Relaxed structures: P63/mmc MnBi(10-10) on I4/mmm Ba2ZnN2(001)

2 cells of MnBi(10-10) on 3 of Ba2ZnN2(001), with [1-210] along [010]; the film is strained by +3.7% and −3.1% in the plane and −0.3% along its normal. The learned potential PET-MAD placed the film on the substrate, for up to three pairs of terminations. DFT then relaxed up to 6 Å on each side of the interface, with the rest of the substrate held and the rest of the film rigid, and the same atoms of each slab alone.

The interface (24 Ba, 16 Bi, 16 Mn, 24 N and 12 Zn atoms), relaxed in r2SCAN+rVV10:
92
Lattice="4.1458 0 0 0 12.4373 0 0 0 53.76" pbc="T T F"
Ba 0.011 4.144 6.783
Ba 0.011 8.29 6.783
Ba 0.011 12.436 6.783
N 2.083 2.071 7.17
N 2.083 6.216 7.17
N 2.083 10.362 7.17
Zn 2.076 2.073 8.975
Zn 2.076 6.219 8.975
Zn 2.076 10.364 8.975
N 2.069 2.079 10.792
N 2.069 6.224 10.792
N 2.069 10.37 10.792
Ba 4.143 -0.001 10.933
Ba 4.143 4.145 10.933
Ba 4.143 8.291 10.933
Ba 2.073 2.073 13.367
Ba 2.073 6.219 13.367
Ba 2.073 10.364 13.367
N 0 0 13.549
N 0 4.146 13.549
N 0 8.291 13.549
Zn 0 0 15.373
Zn 0 4.146 15.373
Zn 0 8.291 15.373
N 0 0 17.197
N 0 4.146 17.197
N 0 8.291 17.197
Ba 2.073 2.073 17.379
Ba 2.073 6.219 17.379
Ba 2.073 10.364 17.379
Ba 0 0 19.824
Ba 0 4.146 19.824
Ba 0 8.292 19.824
N 2.073 2.073 20.006
N 2.073 6.219 20.006
N 2.073 10.364 20.006
Zn 2.073 2.073 21.83
Zn 2.073 6.219 21.83
Zn 2.073 10.364 21.83
N 2.073 2.073 23.654
N 2.073 6.219 23.654
N 2.073 10.364 23.654
Ba 0 0 23.836
Ba 0 4.146 23.836
Ba 0 8.291 23.836
Ba 2.025 2.087 26.314
Ba 2.061 6.248 26.342
N 0.03 4.036 26.392
N 4.094 8.194 26.396
Ba 2.109 10.393 26.353
N 0.086 12.336 26.372
Zn 4.021 0.109 28.167
Zn 3.873 4.223 28.18
Zn 0.242 8.462 28.175
N 3.555 0.529 29.838
N 0.855 8.9 29.808
N 3.376 4.608 29.858
Ba 1.648 2.137 30.43
Ba 1.329 6.192 30.518
Ba 2.951 10.304 30.689
Bi 3.48 1.006 33.392
Bi 3.45 7.289 33.403
Mn 1.393 2.499 34.707
Mn 1.381 5.799 34.719
Mn 1.382 8.739 34.711
Mn 1.394 11.999 34.702
Bi 3.458 4.144 35.809
Bi 3.459 10.37 35.836
Bi 1.387 1.034 37.169
Bi 1.385 7.263 37.179
Mn 3.458 2.605 38.344
Mn 3.458 5.689 38.344
Mn 3.458 8.822 38.354
Mn 3.458 11.915 38.355
Bi 1.384 4.149 39.591
Bi 1.384 10.367 39.591
Bi 3.457 1.039 40.823
Bi 3.457 7.258 40.823
Mn 1.384 2.594 42.055
Mn 1.384 5.703 42.055
Mn 1.384 8.813 42.055
Mn 1.384 11.922 42.055
Bi 3.457 4.149 43.286
Bi 3.457 10.367 43.286
Bi 1.384 1.039 44.518
Bi 1.384 7.258 44.518
Mn 3.457 2.594 45.75
Mn 3.457 5.703 45.75
Mn 3.457 8.813 45.75
Mn 3.457 11.922 45.75
Bi 1.384 4.149 46.982
Bi 1.384 10.367 46.982

The strained slab of P63/mmc MnBi(10-10) alone (16 Bi and 16 Mn atoms), relaxed in r2SCAN+rVV10:
32
Lattice="4.1458 0 0 0 12.4373 0 0 0 26.88" pbc="T T F"
Bi 3.459 1.041 6.631
Bi 3.459 7.26 6.631
Mn 1.386 2.508 7.94
Mn 1.386 5.792 7.94
Mn 1.386 8.727 7.94
Mn 1.386 12.01 7.94
Bi 3.459 4.149 9.042
Bi 3.459 10.368 9.042
Bi 1.385 1.04 10.404
Bi 1.385 7.258 10.404
Mn 3.458 2.608 11.578
Mn 3.458 5.69 11.578
Mn 3.458 8.827 11.578
Mn 3.458 11.908 11.578
Bi 1.385 4.149 12.824
Bi 1.385 10.367 12.824
Bi 3.458 1.039 14.056
Bi 3.458 7.258 14.056
Mn 1.385 2.594 15.288
Mn 1.385 5.703 15.288
Mn 1.385 8.812 15.288
Mn 1.385 11.922 15.288
Bi 3.458 4.149 16.519
Bi 3.458 10.367 16.519
Bi 1.385 1.039 17.751
Bi 1.385 7.258 17.751
Mn 3.458 2.594 18.983
Mn 3.458 5.703 18.983
Mn 3.458 8.812 18.983
Mn 3.458 11.922 18.983
Bi 1.385 4.149 20.215
Bi 1.385 10.367 20.215
